Relaxed structures: F-43m BeTe(110) on Pm-3m SrTiO3(110)

1 cell of BeTe(110) on 1 of SrTiO3(110), with [1-10] along [001]; the film is strained by −2.2% and −2.2% in the plane and +1.4% along its normal. The learned potential PET-MAD placed the film on the substrate, for up to three pairs of terminations. DFT then relaxed up to 6 Å on each side of the interface, with the rest of the substrate held and the rest of the film rigid, and the same atoms of each slab alone.

The strained slab of F-43m BeTe(110) alone (10 Be and 10 Te atoms), relaxed in r2SCAN+rVV10:
20
Lattice="3.902 0 0 0 5.5182 0 0 0 32" pbc="T T F"
Te 0.022 1.664 6.734
Be 1.972 2.783 7.403
Be 0.021 0.46 8.862
Te 1.972 4.556 8.965
Te 0.02 1.789 10.939
Be 1.971 3.196 10.975
Be 0.018 0.448 12.965
Te 1.969 4.559 12.964
Te 0.018 1.8 14.987
Be 1.969 3.207 14.989
Be 0.018 0.448 17.012
Te 1.969 4.559 17.011
Te 0.018 1.8 19.034
Be 1.969 3.207 19.035
Be 0.019 0.432 21.025
Te 1.97 4.545 21.059
Te 0.02 1.795 23.035
Be 1.971 3.217 23.139
Be 0.018 0.019 24.598
Te 1.97 4.423 25.266
